Relaxed crystal structures

Ru2Ir3 (R-3m), relaxed in r2SCAN:
{"group": "R-3m", "cell": {"a": 2.706, "c": 32.95}, "sites": [["Ir", "3a", 0, 0, 0], ["Ir", "6c", 0, 0, 0.132], ["Ru", "6c", 0, 0, 0.4]]}

Os2Ir3 (R-3m), relaxed in r2SCAN:
{"group": "R-3m", "cell": {"a": 2.72, "c": 33.097}, "sites": [["Ir", "3a", 0, 0, 0], ["Ir", "6c", 0, 0, 0.1321], ["Os", "6c", 0, 0, 0.4002]]}

Os2Ir3 (R-3m), relaxed in revTPSS:
{"group": "R-3m", "cell": {"a": 2.709, "c": 32.977}, "sites": [["Ir", "3a", 0, 0, 0], ["Ir", "6c", 0, 0, 0.1322], ["Os", "6c", 0, 0, 0.4002]]}

RhIr4 (R-3m), relaxed in r2SCAN:
{"group": "R-3m", "cell": {"a": 2.712, "c": 33.215}, "sites": [["Rh", "3a", 0, 0, 0], ["Ir", "6c", 0, 0, 0.2001], ["Ir", "6c", 0, 0, 0.3999]]}

Ir4Pt (R-3m), relaxed in r2SCAN:
{"group": "R-3m", "cell": {"a": 2.731, "c": 33.471}, "sites": [["Pt", "3a", 0, 0, 0], ["Ir", "6c", 0, 0, 0.1998], ["Ir", "6c", 0, 0, 0.4017]]}

RhIr4 (Immm), relaxed in r2SCAN:
{"group": "Immm", "cell": {"a": 2.71, "b": 3.839, "c": 13.544}, "sites": [["Rh", "2a", 0, 0, 0], ["Ir", "4i", 0, 0, 0.1994], ["Ir", "4i", 0, 0, 0.3999]]}
